Relaxed structures from a DFT study of Re on W's site in free-standing monolayer WSSe (Janus 2H)

They can include metastable forms and reference structures, such as a clean host or a free molecule. Learned potentials proposed many of the starting structures, and made any amorphous part.

A slab (ReS36Se36W35, charge +2, net moment 1 μB), relaxed in r2SCAN+rVV10:
108
Lattice="19.4011 0 0 -9.7005 16.8018 0 0 0 19" pbc="T T F"
Se -0.001 1.853 7.896
Se 3.232 1.867 7.887
Se 6.467 1.867 7.886
Se 9.699 1.867 7.885
Se 12.936 1.869 7.885
Se 16.171 1.865 7.884
Se -1.615 4.666 7.884
Se 1.617 4.664 7.883
Se 4.849 4.664 7.884
Se 8.084 4.669 7.886
Se 11.32 4.666 7.885
Se 14.549 4.665 7.885
Se -3.232 7.464 7.885
Se -0.002 7.466 7.884
Se 3.235 7.467 7.887
Se 6.47 7.466 7.886
Se 9.699 7.466 7.886
Se 12.934 7.469 7.885
Se -4.855 10.267 7.886
Se -1.617 10.27 7.887
Se 1.62 10.266 7.886
Se 4.851 10.267 7.887
Se 8.085 10.271 7.884
Se 11.318 10.268 7.886
Se -6.467 13.073 7.882
Se -3.232 13.068 7.886
Se -0.002 13.068 7.887
Se 3.234 13.071 7.884
Se 6.47 13.07 7.883
Se 9.7 13.07 7.886
Se -8.094 15.875 7.898
Se -4.854 15.867 7.882
Se -1.618 15.873 7.886
Se 1.62 15.869 7.885
Se 4.852 15.867 7.884
Se 8.095 15.877 7.896
Re 0.001 0 9.579
W 3.23 0.001 9.587
W 6.457 -0.001 9.584
W 9.707 -0.001 9.585
W 12.938 0.008 9.584
W -1.613 2.799 9.586
W 1.609 2.796 9.587
W 4.852 2.798 9.586
W 8.083 2.807 9.585
W 11.313 2.798 9.585
W 14.557 2.797 9.585
W 0.005 5.595 9.584
W 3.234 5.6 9.584
W 6.461 5.596 9.585
W 9.707 5.597 9.585
W 12.934 5.606 9.585
W 16.163 5.593 9.584
W -4.846 8.396 9.585
W -1.617 8.405 9.585
W 1.611 8.395 9.585
W 4.859 8.396 9.586
W 8.085 8.409 9.585
W 11.312 8.398 9.585
W -6.471 11.211 9.584
W -3.242 11.198 9.585
W 0.007 11.197 9.586
W 3.236 11.209 9.585
W 6.468 11.201 9.584
W 9.704 11.201 9.586
W -8.086 14.005 9.587
W -4.85 14.002 9.583
W -1.618 14.011 9.585
W 1.613 14 9.585
W 4.858 14 9.583
W 8.084 14.011 9.587
W 6.471 16.8 9.586
S -0.002 1.847 11.104
S 3.23 1.867 11.117
S 6.467 1.866 11.114
S 9.699 1.867 11.114
S 12.936 1.87 11.114
S 16.172 1.864 11.118
S -1.615 4.665 11.113
S 1.616 4.662 11.114
S 4.848 4.664 11.116
S 8.084 4.67 11.113
S 11.32 4.666 11.114
S 14.55 4.664 11.114
S -3.232 7.463 11.113
S -0.002 7.463 11.113
S 3.235 7.466 11.112
S 6.471 7.465 11.113
S 9.699 7.467 11.113
S 12.934 7.469 11.114
S -4.856 10.267 11.112
S -1.618 10.27 11.112
S 1.621 10.265 11.112
S 4.852 10.268 11.112
S 8.085 10.272 11.116
S 11.318 10.268 11.114
S -6.469 13.074 11.115
S -3.234 13.069 11.112
S -0.002 13.069 11.112
S 3.236 13.073 11.113
S 6.471 13.071 11.114
S 9.699 13.071 11.117
S -8.099 15.877 11.103
S -4.856 15.867 11.116
S -1.619 15.874 11.112
S 1.622 15.87 11.113
S 4.854 15.868 11.113
S 8.101 15.88 11.104

A slab (ReS36Se36W35, charge +1), relaxed in r2SCAN+rVV10:
108
Lattice="19.4011 0 0 -9.7005 16.8018 0 0 0 19" pbc="T T F"
Se 0.001 1.854 7.902
Se 3.232 1.865 7.888
Se 6.466 1.866 7.883
Se 9.701 1.867 7.882
Se 12.936 1.867 7.884
Se 16.17 1.867 7.889
Se -1.616 4.666 7.885
Se 1.614 4.666 7.884
Se 4.849 4.665 7.883
Se 8.083 4.667 7.881
Se 11.317 4.667 7.882
Se 14.551 4.666 7.884
Se -3.234 7.465 7.883
Se 0 7.467 7.883
Se 3.234 7.466 7.883
Se 6.467 7.467 7.882
Se 9.7 7.467 7.881
Se 12.933 7.467 7.882
Se -4.851 10.268 7.883
Se -1.616 10.267 7.883
Se 1.618 10.267 7.883
Se 4.853 10.269 7.884
Se 8.084 10.269 7.883
Se 11.315 10.269 7.883
Se -6.466 13.069 7.884
Se -3.232 13.067 7.883
Se 0.002 13.068 7.883
Se 3.235 13.069 7.884
Se 6.468 13.071 7.885
Se 9.701 13.071 7.888
Se -8.094 15.874 7.902
Se -4.85 15.866 7.883
Se -1.616 15.869 7.883
Se 1.619 15.87 7.884
Se 4.854 15.868 7.885
Se 8.096 15.876 7.903
Re 0.002 0 9.583
W 6.465 0.001 9.582
W 9.701 0.002 9.582
W 12.938 0.003 9.584
W -1.612 2.798 9.589
W 1.614 2.799 9.588
W 4.85 2.799 9.584
W 8.083 2.8 9.581
W 11.318 2.801 9.581
W 14.552 2.8 9.585
W 0 5.6 9.583
W 3.234 5.596 9.582
W 6.466 5.6 9.58
W 9.7 5.601 9.58
W 12.934 5.6 9.581
W 16.166 5.597 9.583
W -1.617 8.399 9.582
W 1.617 8.399 9.582
W 4.852 8.4 9.581
W 8.084 8.401 9.581
W 11.316 8.401 9.581
W 14.549 8.4 9.581
W -3.234 11.201 9.581
W 0.001 11.201 9.582
W 3.236 11.202 9.582
W 6.471 11.203 9.583
W 9.7 11.203 9.584
W 12.931 11.202 9.582
W -8.082 14.004 9.588
W -4.85 14.001 9.583
W -1.616 14.002 9.582
W 1.619 14.002 9.583
W 4.852 14.003 9.584
W 8.085 14.006 9.59
W -6.468 16.798 9.588
W 6.471 16.8 9.59
S 0.001 1.849 11.105
S 3.234 1.865 11.117
S 6.468 1.867 11.113
S 9.7 1.868 11.112
S 12.934 1.869 11.114
S 16.169 1.866 11.119
S -1.616 4.667 11.115
S 1.615 4.666 11.114
S 4.851 4.666 11.113
S 8.084 4.667 11.111
S 11.316 4.668 11.111
S 14.549 4.668 11.114
S -3.235 7.466 11.111
S 0 7.467 11.113
S 3.235 7.465 11.111
S 6.468 7.466 11.111
S 9.7 7.466 11.111
S 12.932 7.467 11.111
S -4.852 10.267 11.111
S -1.617 10.267 11.111
S 1.618 10.267 11.112
S 4.853 10.267 11.112
S 8.085 10.267 11.114
S 11.316 10.266 11.113
S -6.466 13.068 11.114
S -3.233 13.067 11.112
S 0.001 13.068 11.112
S 3.235 13.068 11.113
S 6.468 13.07 11.115
S 9.702 13.069 11.119
S -8.097 15.875 11.104
S -4.85 15.866 11.114
S -1.617 15.87 11.112
S 1.618 15.87 11.112
S 4.853 15.869 11.116
S 8.101 15.878 11.106

A slab (ReS36Se36W35, net moment 1 μB), relaxed in r2SCAN+rVV10:
108
Lattice="19.4011 0 0 -9.7005 16.8018 0 0 0 19" pbc="T T F"
Se 0.001 1.911 7.861
Se 3.224 1.864 7.888
Se 6.46 1.865 7.888
Se 9.7 1.865 7.885
Se 12.941 1.865 7.887
Se 16.178 1.864 7.887
Se -1.618 4.684 7.881
Se 1.619 4.683 7.882
Se 4.847 4.665 7.884
Se 8.082 4.662 7.885
Se 11.319 4.662 7.885
Se 14.554 4.666 7.884
Se -3.234 7.474 7.881
Se 0 7.48 7.879
Se 3.234 7.474 7.881
Se 6.465 7.462 7.883
Se 9.701 7.459 7.884
Se 12.936 7.462 7.884
Se -4.853 10.269 7.884
Se -1.618 10.275 7.882
Se 1.617 10.275 7.882
Se 4.852 10.268 7.883
Se 8.083 10.254 7.883
Se 11.319 10.255 7.884
Se 9.7 13.038 7.884
Se -6.465 13.065 7.873
Se -3.237 13.072 7.887
Se 0 13.074 7.883
Se 3.237 13.072 7.885
Se 6.465 13.065 7.873
Se -8.131 15.865 7.926
Se -4.87 15.87 7.888
Se -1.623 15.871 7.886
Se 1.622 15.871 7.886
Se 4.87 15.869 7.886
Se 8.132 15.865 7.925
W 3.218 0 9.589
W 6.456 0 9.584
W 9.701 0.001 9.583
W 12.946 0 9.582
W 16.183 0 9.588
Re 0.001 0.136 9.589
W -1.602 2.818 9.582
W 1.603 2.817 9.583
W 4.841 2.801 9.584
W 8.082 2.796 9.583
W 11.319 2.796 9.583
W 14.56 2.801 9.583
W -3.234 5.609 9.581
W 0 5.616 9.578
W 3.235 5.609 9.581
W 6.465 5.596 9.582
W 9.701 5.595 9.582
W 12.937 5.596 9.582
W -4.85 8.401 9.581
W -1.617 8.407 9.58
W 1.617 8.407 9.579
W 4.85 8.4 9.581
W 8.082 8.39 9.582
W 11.319 8.39 9.582
W -6.466 11.204 9.582
W -3.235 11.203 9.581
W 0 11.208 9.58
W 3.235 11.203 9.58
W 6.466 11.203 9.58
W 9.7 11.181 9.585
W 8.088 13.936 9.59
W 11.314 13.935 9.591
W -4.86 14 9.584
W -1.618 14.004 9.582
W 1.618 14.004 9.582
W 4.86 14 9.582
S 0 1.92 11.139
S 3.221 1.87 11.114
S 6.46 1.866 11.112
S 9.701 1.865 11.113
S 12.941 1.866 11.111
S 16.181 1.87 11.113
S -1.616 4.685 11.11
S 1.616 4.685 11.11
S 4.846 4.668 11.113
S 8.082 4.663 11.112
S 11.319 4.663 11.112
S 14.555 4.667 11.112
S -3.233 7.474 11.111
S 0 7.479 11.11
S 3.233 7.474 11.111
S 6.464 7.462 11.111
S 9.701 7.46 11.112
S 12.937 7.462 11.111
S -4.851 10.267 11.111
S -1.617 10.273 11.11
S 1.617 10.273 11.11
S 4.851 10.267 11.11
S 8.077 10.253 11.111
S 11.323 10.254 11.111
S 9.699 13.031 11.125
S -6.46 13.058 11.127
S -3.236 13.07 11.11
S 0 13.072 11.112
S 3.236 13.07 11.109
S 6.46 13.058 11.125
S -8.135 15.867 11.075
S -4.867 15.868 11.114
S -1.622 15.87 11.111
S 1.622 15.87 11.11
S 4.867 15.868 11.113
S 8.136 15.868 11.076

A slab (ReS36Se36W35, charge +1), relaxed in HSE06:
108
Lattice="19.3317 0 0 -9.6658 16.7417 0 0 0 19" pbc="T T F"
Se 0 1.846 7.904
Se 3.22 1.858 7.892
Se 6.443 1.86 7.889
Se 9.666 1.861 7.888
Se 12.889 1.861 7.889
Se 16.112 1.86 7.892
Se -1.61 4.649 7.888
Se 1.609 4.65 7.888
Se 4.832 4.649 7.888
Se 14.498 4.649 7.889
Se 8.054 4.65 7.888
Se 11.276 4.651 7.889
Se -3.223 7.439 7.888
Se 0 7.441 7.887
Se 3.223 7.439 7.888
Se 6.444 7.44 7.888
Se 9.665 7.44 7.888
Se 12.886 7.44 7.888
Se -4.835 10.23 7.888
Se -1.611 10.23 7.887
Se 1.613 10.231 7.887
Se 4.835 10.231 7.888
Se 8.056 10.232 7.889
Se 11.275 10.231 7.889
Se -6.443 13.022 7.888
Se -3.22 13.02 7.887
Se 0.002 13.022 7.887
Se 3.223 13.022 7.887
Se 6.445 13.024 7.888
Se 9.667 13.024 7.891
Se -8.065 15.818 7.905
Se -4.833 15.81 7.887
Se -1.61 15.813 7.888
Se 1.613 15.813 7.888
Se 4.836 15.812 7.888
Se 8.068 15.819 7.905
Re 0.002 0 9.58
W 6.442 0.001 9.582
W 9.667 0.002 9.582
W 12.892 0.003 9.583
W -1.605 2.788 9.587
W 1.606 2.788 9.586
W 4.831 2.789 9.584
W 8.054 2.79 9.583
W 11.277 2.791 9.583
W 14.501 2.79 9.585
W -0.001 5.579 9.582
W 3.221 5.576 9.582
W 6.443 5.58 9.582
W 9.665 5.58 9.583
W 12.887 5.58 9.583
W 16.109 5.577 9.583
W -1.612 8.369 9.581
W 1.611 8.369 9.581
W 4.834 8.37 9.582
W 8.055 8.371 9.583
W 11.275 8.371 9.583
W 14.497 8.37 9.582
W -3.223 11.16 9.581
W 0.001 11.161 9.58
W 3.224 11.162 9.581
W 6.447 11.164 9.582
W 9.666 11.164 9.584
W 12.885 11.162 9.582
W -8.053 13.956 9.586
W -4.833 13.951 9.581
W -1.61 13.952 9.581
W 1.613 13.953 9.581
W 4.835 13.953 9.582
W 8.056 13.958 9.587
W -6.447 16.737 9.586
W 6.45 16.739 9.587
S 0.001 1.841 11.099
S 3.22 1.858 11.113
S 6.444 1.86 11.11
S 9.666 1.861 11.109
S 12.888 1.861 11.11
S 16.113 1.859 11.113
S -1.61 4.65 11.109
S 1.609 4.649 11.109
S 4.833 4.649 11.11
S 8.054 4.65 11.109
S 11.276 4.65 11.11
S 14.498 4.65 11.111
S -3.223 7.439 11.107
S 0 7.44 11.107
S 3.222 7.439 11.107
S 6.444 7.44 11.109
S 9.665 7.44 11.11
S 12.886 7.44 11.109
S -4.834 10.231 11.107
S -1.611 10.23 11.106
S 1.612 10.231 11.106
S 4.835 10.231 11.107
S 8.055 10.231 11.11
S 11.276 10.231 11.11
S -6.443 13.022 11.109
S -3.221 13.021 11.107
S 0.002 13.022 11.106
S 3.224 13.022 11.107
S 6.445 13.024 11.109
S 9.667 13.024 11.113
S -8.07 15.82 11.098
S -4.833 15.809 11.109
S -1.611 15.813 11.107
S 1.613 15.813 11.107
S 4.836 15.812 11.11
S 8.073 15.822 11.099

A slab (ReS36Se36W35, net moment 1 μB), relaxed in HSE06:
108
Lattice="19.3317 0 0 -9.6658 16.7417 0 0 0 19" pbc="T T F"
Se 0 1.914 7.86
Se 3.21 1.856 7.892
Se 6.436 1.857 7.891
Se 9.666 1.857 7.889
Se 12.896 1.857 7.891
Se 16.122 1.856 7.892
Se 4.829 4.647 7.886
Se 8.053 4.643 7.888
Se 11.279 4.643 7.888
Se 14.503 4.647 7.886
Se -1.613 4.67 7.884
Se 1.613 4.67 7.884
Se -3.223 7.448 7.883
Se 3.223 7.448 7.884
Se 6.442 7.433 7.886
Se 9.666 7.43 7.886
Se 12.89 7.433 7.886
Se 0 7.455 7.881
Se -4.835 10.231 7.885
Se -1.612 10.239 7.884
Se 1.612 10.239 7.884
Se 4.835 10.231 7.886
Se 8.053 10.215 7.887
Se 11.279 10.215 7.886
Se -6.444 13.018 7.877
Se -3.227 13.026 7.889
Se 0 13.028 7.886
Se 3.227 13.026 7.89
Se 6.444 13.018 7.877
Se 9.666 12.986 7.888
Se -8.11 15.809 7.933
Se -4.855 15.812 7.891
Se -1.617 15.814 7.89
Se 1.618 15.814 7.89
Se 4.855 15.812 7.891
Se 8.11 15.809 7.934
W 9.666 0 9.582
Re 0.001 0.155 9.589
W -1.594 2.812 9.581
W 1.595 2.812 9.581
W 4.823 2.791 9.583
W 8.053 2.785 9.582
W 11.279 2.785 9.582
W 14.509 2.791 9.583
W -3.224 5.59 9.579
W 0 5.599 9.576
W 3.224 5.59 9.579
W 6.441 5.574 9.58
W 9.666 5.573 9.581
W 12.891 5.574 9.58
W -4.833 8.371 9.579
W -1.611 8.379 9.577
W 1.611 8.379 9.577
W 4.833 8.371 9.579
W 8.053 8.358 9.58
W 11.279 8.358 9.58
W 9.666 11.136 9.584
W -6.442 11.16 9.58
W -3.224 11.163 9.579
W 0 11.168 9.579
W 3.225 11.163 9.579
W 6.442 11.16 9.58
W 8.063 13.883 9.59
W 11.269 13.884 9.589
W -4.844 13.951 9.583
W -1.613 13.954 9.581
W 1.613 13.954 9.581
W 4.844 13.951 9.583
W -6.462 16.74 9.588
W -3.235 16.74 9.583
W 3.235 16.74 9.583
W 6.462 16.74 9.589
S 0 1.926 11.14
S 3.207 1.862 11.108
S 6.436 1.859 11.107
S 9.666 1.858 11.109
S 12.896 1.859 11.107
S 16.125 1.863 11.108
S 8.053 4.645 11.107
S 11.279 4.645 11.107
S -1.611 4.673 11.105
S 1.611 4.673 11.104
S 4.828 4.651 11.108
S 14.504 4.651 11.108
S -3.221 7.448 11.105
S 3.221 7.448 11.105
S 6.441 7.434 11.106
S 9.666 7.431 11.106
S 12.891 7.434 11.106
S 0 7.454 11.105
S -4.833 10.23 11.106
S -1.611 10.237 11.104
S 1.611 10.237 11.105
S 4.833 10.23 11.106
S 8.048 10.214 11.107
S 11.284 10.214 11.106
S -6.439 13.009 11.122
S -3.226 13.023 11.105
S 0 13.025 11.107
S 3.226 13.023 11.105
S 6.439 13.009 11.122
S 9.666 12.978 11.121
S -8.115 15.812 11.067
S -4.852 15.811 11.11
S -1.617 15.813 11.107
S 1.617 15.813 11.107
S 4.851 15.811 11.11
S 8.115 15.812 11.068

A slab (ReS36Se36W35, charge -1), relaxed in r2SCAN+rVV10:
108
Lattice="19.4011 0 0 -9.7005 16.8018 0 0 0 19" pbc="T T F"
Se -8.002 15.821 7.796
Se 3.215 1.85 7.89
Se 6.458 1.86 7.886
Se 9.688 1.867 7.886
Se 12.91 1.877 7.884
Se 16.117 1.896 7.886
Se 1.601 4.629 7.894
Se -1.619 4.67 7.862
Se 4.838 4.653 7.896
Se 8.072 4.669 7.89
Se 11.304 4.675 7.887
Se 14.53 4.683 7.885
Se -3.233 7.462 7.887
Se 0.004 7.453 7.893
Se 3.232 7.454 7.893
Se 6.463 7.469 7.892
Se 9.693 7.476 7.89
Se 12.927 7.477 7.887
Se -4.839 10.262 7.882
Se -1.605 10.258 7.884
Se 1.627 10.261 7.886
Se 4.86 10.275 7.892
Se 8.09 10.285 7.895
Se 11.319 10.278 7.886
Se -6.445 13.053 7.885
Se -3.213 13.056 7.877
Se 0.013 13.061 7.883
Se 3.247 13.071 7.892
Se 6.492 13.1 7.894
Se 9.706 13.092 7.889
Se -4.827 15.856 7.885
Se -1.607 15.861 7.881
Se 1.62 15.87 7.886
Se 4.845 15.869 7.861
Se -0.058 1.794 7.956
Se 8.119 15.955 7.956
W 16.067 0.065 9.594
W 1.596 2.77 9.594
W 4.84 2.778 9.587
W 8.072 2.798 9.585
W 11.297 2.807 9.583
W 14.517 2.819 9.589
W 17.677 2.854 9.595
W -3.225 5.599 9.583
W -0.011 5.581 9.588
W 3.22 5.583 9.589
W 6.457 5.6 9.588
W 9.691 5.606 9.586
W 12.918 5.614 9.584
W -4.848 8.403 9.583
W -1.614 8.395 9.583
W 1.62 8.396 9.586
W 4.851 8.4 9.588
W 8.079 8.409 9.588
W 11.313 8.412 9.585
W -6.452 11.191 9.583
W -3.221 11.195 9.58
W 0.011 11.194 9.582
W 3.239 11.2 9.586
W 6.476 11.221 9.588
W 9.714 11.221 9.587
W -8.04 14.032 9.581
W -4.822 13.985 9.577
W -1.605 13.994 9.579
W 1.622 14.001 9.582
W 4.861 14.021 9.587
W 8.1 14.035 9.593
Re -9.455 16.66 9.59
W -6.472 16.748 9.582
W -3.218 16.793 9.583
W -0.001 16.798 9.582
W 3.238 16.795 9.582
S -0.059 1.778 11.041
S 8.13 15.962 11.041
S 3.222 1.836 11.113
S 6.462 1.856 11.116
S 9.688 1.864 11.112
S 12.904 1.868 11.111
S 16.105 1.902 11.133
S 1.6 4.636 11.118
S -1.626 4.684 11.144
S 4.839 4.651 11.114
S 8.074 4.667 11.114
S 11.305 4.673 11.113
S 14.535 4.691 11.112
S -3.233 7.467 11.112
S 0.001 7.458 11.11
S 3.231 7.457 11.115
S 6.463 7.469 11.117
S 9.696 7.476 11.114
S 12.929 7.478 11.112
S -4.837 10.263 11.113
S -1.607 10.261 11.111
S 1.624 10.264 11.115
S 4.858 10.275 11.115
S 8.091 10.285 11.113
S 11.323 10.277 11.116
S -6.439 13.056 11.106
S -3.214 13.056 11.112
S 0.01 13.062 11.11
S 3.242 13.071 11.109
S 6.485 13.098 11.117
S 9.721 13.093 11.112
S -4.826 15.85 11.106
S -1.607 15.858 11.113
S 1.617 15.868 11.111
S 4.83 15.868 11.142
S -7.985 15.811 11.204

A slab (ReS36Se36W35, charge -1, net moment 2 μB), relaxed in r2SCAN+rVV10:
108
Lattice="19.4011 0 0 -9.7005 16.8018 0 0 0 19" pbc="T T F"
Se -0.005 1.899 7.87
Se 3.233 1.866 7.885
Se 6.465 1.865 7.887
Se 9.7 1.865 7.886
Se 12.933 1.866 7.887
Se 16.165 1.866 7.892
Se -1.616 4.672 7.881
Se 1.616 4.669 7.885
Se 4.848 4.666 7.887
Se 8.083 4.667 7.888
Se 11.318 4.665 7.886
Se 14.548 4.665 7.886
Se -3.235 7.468 7.884
Se 0 7.472 7.882
Se 3.233 7.471 7.883
Se 6.466 7.468 7.886
Se 9.699 7.468 7.886
Se 12.933 7.467 7.885
Se -4.851 10.267 7.884
Se -1.616 10.269 7.883
Se 1.618 10.269 7.881
Se 4.852 10.271 7.886
Se 8.083 10.266 7.886
Se 11.314 10.265 7.886
Se -6.463 13.066 7.88
Se -3.231 13.066 7.883
Se 0.001 13.069 7.881
Se 3.235 13.069 7.887
Se 6.464 13.075 7.873
Se 9.699 13.063 7.891
Se -8.067 15.848 7.875
Se -4.852 15.868 7.885
Se -1.615 15.867 7.883
Se 1.621 15.868 7.886
Se 4.855 15.861 7.873
Se 8.149 15.905 7.96
W 16.12 0.011 9.594
Re 0.128 0.084 9.596
W 1.61 2.805 9.584
W 4.846 2.798 9.583
W 8.083 2.798 9.583
W 11.316 2.799 9.583
W 14.548 2.801 9.586
W 17.77 2.818 9.585
W -3.229 5.603 9.582
W -0.003 5.608 9.58
W 3.234 5.607 9.582
W 6.464 5.6 9.583
W 9.703 5.601 9.583
W 12.931 5.601 9.582
W -4.851 8.401 9.582
W -1.617 8.403 9.58
W 1.617 8.405 9.579
W 4.848 8.402 9.582
W 8.082 8.399 9.583
W 11.317 8.397 9.583
W -6.463 11.204 9.582
W -3.233 11.2 9.58
W 0.003 11.203 9.579
W 3.23 11.2 9.58
W 6.465 11.213 9.582
W 9.699 11.196 9.587
W -4.847 13.997 9.58
W -1.614 14 9.579
W 1.614 13.999 9.58
W 4.854 14.003 9.583
W 8.072 13.952 9.594
W 11.324 13.973 9.586
W -6.469 16.794 9.584
W -3.229 16.798 9.582
W 0 16.799 9.582
W 3.243 16.793 9.582
S 8.15 15.906 11.047
S -0.004 1.9 11.125
S 3.231 1.866 11.11
S 6.465 1.864 11.11
S 9.7 1.864 11.11
S 12.931 1.862 11.11
S 16.164 1.874 11.116
S -1.615 4.678 11.113
S 1.616 4.674 11.108
S 4.847 4.667 11.11
S 8.083 4.666 11.11
S 11.318 4.665 11.112
S 14.55 4.671 11.111
S -3.233 7.47 11.11
S 0 7.474 11.109
S 3.232 7.472 11.11
S 6.464 7.468 11.11
S 9.7 7.467 11.112
S 12.935 7.467 11.111
S -4.848 10.267 11.11
S -1.615 10.269 11.108
S 1.616 10.269 11.11
S 4.849 10.271 11.108
S 8.078 10.265 11.111
S 11.321 10.264 11.111
S -6.457 13.063 11.115
S -3.229 13.066 11.109
S 0 13.067 11.11
S 3.231 13.067 11.107
S 6.456 13.067 11.129
S 9.705 13.057 11.118
S -8.066 15.849 11.119
S -4.848 15.865 11.109
S -1.615 15.865 11.111
S 1.619 15.866 11.108
S 4.844 15.858 11.13

A slab (ReS36Se36W35, charge -1), relaxed in HSE06:
108
Lattice="19.3317 0 0 -9.6658 16.7417 0 0 0 19" pbc="T T F"
Se -7.961 15.756 7.802
Se 3.202 1.84 7.897
Se 6.434 1.854 7.892
Se 9.65 1.862 7.894
Se 12.856 1.871 7.892
Se 16.046 1.896 7.892
Se 1.592 4.609 7.9
Se 4.819 4.637 7.902
Se -1.619 4.654 7.87
Se 8.04 4.654 7.898
Se 11.259 4.661 7.895
Se 14.473 4.672 7.892
Se -3.222 7.439 7.892
Se 0.004 7.425 7.9
Se 3.22 7.427 7.9
Se 6.438 7.444 7.899
Se 9.656 7.452 7.898
Se 12.878 7.453 7.893
Se -4.82 10.224 7.889
Se -1.596 10.221 7.891
Se 1.623 10.224 7.895
Se 4.844 10.24 7.901
Se 11.277 10.242 7.893
Se 8.06 10.251 7.903
Se -6.414 13 7.89
Se -3.196 13.006 7.884
Se 0.016 13.014 7.891
Se 3.238 13.026 7.901
Se 9.673 13.048 7.898
Se 6.471 13.059 7.902
Se -4.8 15.796 7.889
Se -1.598 15.804 7.889
Se 1.612 15.813 7.892
Se 4.825 15.817 7.871
Se -0.066 1.777 7.968
Se 8.092 15.909 7.968
W 16.006 0.076 9.596
W 1.586 2.756 9.594
W 4.822 2.768 9.589
W 8.04 2.789 9.587
W 11.251 2.799 9.587
W 14.454 2.816 9.59
W 17.603 2.842 9.595
W -3.219 5.586 9.584
W -0.013 5.559 9.589
W 3.205 5.561 9.59
W 6.431 5.58 9.591
W 9.652 5.589 9.589
W 12.868 5.598 9.586
W -4.831 8.373 9.585
W -1.609 8.365 9.585
W 1.614 8.365 9.589
W 4.832 8.372 9.591
W 8.049 8.382 9.591
W 11.271 8.384 9.588
W -6.428 11.149 9.585
W -3.206 11.153 9.582
W 0.012 11.154 9.586
W 3.229 11.162 9.59
W 6.452 11.185 9.592
W 9.68 11.182 9.589
W -4.799 13.932 9.579
W -1.596 13.942 9.583
W -8 13.972 9.582
W 1.617 13.953 9.586
W 4.845 13.973 9.591
W 8.072 13.991 9.595
Re -9.404 16.588 9.588
W -6.435 16.684 9.582
W -3.204 16.733 9.585
W -0.001 16.739 9.585
W 3.218 16.736 9.585
S -0.067 1.761 11.029
S 8.107 15.919 11.03
S 3.208 1.826 11.108
S 6.436 1.85 11.115
S 9.65 1.859 11.112
S 12.852 1.863 11.111
S 16.036 1.903 11.131
S 1.592 4.615 11.116
S 4.819 4.634 11.111
S -1.627 4.668 11.14
S 8.042 4.651 11.114
S 11.261 4.66 11.113
S 14.479 4.68 11.11
S -3.222 7.442 11.111
S 0 7.429 11.109
S 3.219 7.429 11.114
S 6.439 7.444 11.117
S 9.659 7.451 11.114
S 12.881 7.455 11.112
S -4.818 10.226 11.112
S -1.599 10.223 11.111
S 1.619 10.226 11.115
S 4.842 10.24 11.115
S 11.282 10.242 11.115
S 8.062 10.251 11.112
S -6.409 13.004 11.105
S -3.198 13.007 11.112
S 0.012 13.015 11.112
S 3.232 13.027 11.11
S 6.465 13.056 11.117
S 9.689 13.05 11.109
S -4.801 15.789 11.105
S -1.6 15.801 11.112
S 1.609 15.811 11.112
S 4.81 15.817 11.141
S -7.942 15.746 11.198

A slab (ReS36Se36W35, charge -1, net moment 2 μB), relaxed in HSE06:
108
Lattice="19.3317 0 0 -9.6658 16.7417 0 0 0 19" pbc="T T F"
Se -0.006 1.896 7.875
Se 3.22 1.859 7.889
Se 6.441 1.858 7.888
Se 9.665 1.858 7.887
Se 12.886 1.858 7.889
Se 16.106 1.862 7.895
Se 4.83 4.649 7.888
Se 8.053 4.649 7.888
Se 11.276 4.648 7.887
Se 14.496 4.648 7.887
Se -1.612 4.658 7.883
Se 1.611 4.655 7.886
Se -3.223 7.441 7.884
Se 0 7.446 7.883
Se 3.222 7.444 7.884
Se 6.442 7.44 7.886
Se 9.664 7.44 7.887
Se 12.887 7.439 7.885
Se -4.833 10.229 7.883
Se -1.61 10.231 7.882
Se 1.611 10.232 7.881
Se 4.834 10.234 7.885
Se 8.052 10.229 7.888
Se 11.274 10.228 7.886
Se -6.438 13.017 7.881
Se -3.218 13.019 7.883
Se 0.001 13.021 7.881
Se 3.224 13.022 7.889
Se 6.441 13.029 7.873
Se 9.665 13.015 7.894
Se -8.033 15.789 7.878
Se -4.83 15.809 7.886
Se -1.609 15.81 7.884
Se 1.614 15.811 7.886
Se 4.837 15.804 7.872
Se 8.13 15.856 7.974
W 16.052 0.013 9.593
Re 0.151 0.094 9.597
W 1.605 2.803 9.583
W 4.83 2.789 9.58
W 8.054 2.788 9.579
W 11.274 2.788 9.58
W 14.494 2.793 9.584
W 17.701 2.814 9.585
W -3.22 5.586 9.578
W -0.002 5.59 9.577
W 3.222 5.587 9.579
W 6.442 5.58 9.579
W 9.665 5.58 9.579
W 12.885 5.581 9.579
W -4.833 8.37 9.577
W -1.612 8.374 9.575
W 1.61 8.375 9.576
W 4.831 8.372 9.578
W 8.052 8.368 9.579
W 11.277 8.367 9.578
W -6.438 11.16 9.578
W -3.22 11.159 9.575
W 0.001 11.162 9.575
W 3.219 11.159 9.576
W 6.437 11.172 9.578
W 9.665 11.154 9.583
W -4.827 13.945 9.577
W -1.608 13.949 9.576
W 1.607 13.949 9.576
W 8.041 13.895 9.593
W 11.286 13.917 9.584
W 4.836 13.953 9.581
W -6.437 16.73 9.583
W -3.217 16.737 9.579
W 0 16.739 9.578
W 3.228 16.73 9.579
S 8.132 15.856 11.032
S -0.005 1.904 11.121
S 3.22 1.859 11.103
S 6.443 1.857 11.104
S 9.664 1.857 11.104
S 12.882 1.854 11.103
S 16.104 1.872 11.111
S 8.053 4.649 11.104
S 11.276 4.649 11.104
S -1.612 4.667 11.108
S 1.61 4.662 11.104
S 4.83 4.651 11.104
S 14.497 4.656 11.105
S -3.221 7.445 11.103
S -0.001 7.448 11.102
S 3.22 7.446 11.103
S 6.44 7.44 11.104
S 9.665 7.44 11.104
S 12.888 7.441 11.103
S -4.829 10.229 11.103
S -1.61 10.232 11.101
S 1.609 10.232 11.103
S 4.83 10.233 11.102
S 8.047 10.228 11.103
S 11.281 10.226 11.104
S -6.43 13.011 11.108
S -3.216 13.017 11.102
S 0 13.019 11.103
S 3.219 13.019 11.1
S 6.43 13.017 11.127
S 9.672 13.007 11.111
S -8.026 15.786 11.116
S -4.825 15.805 11.104
S -1.608 15.807 11.103
S 1.611 15.808 11.103
S 4.82 15.8 11.128
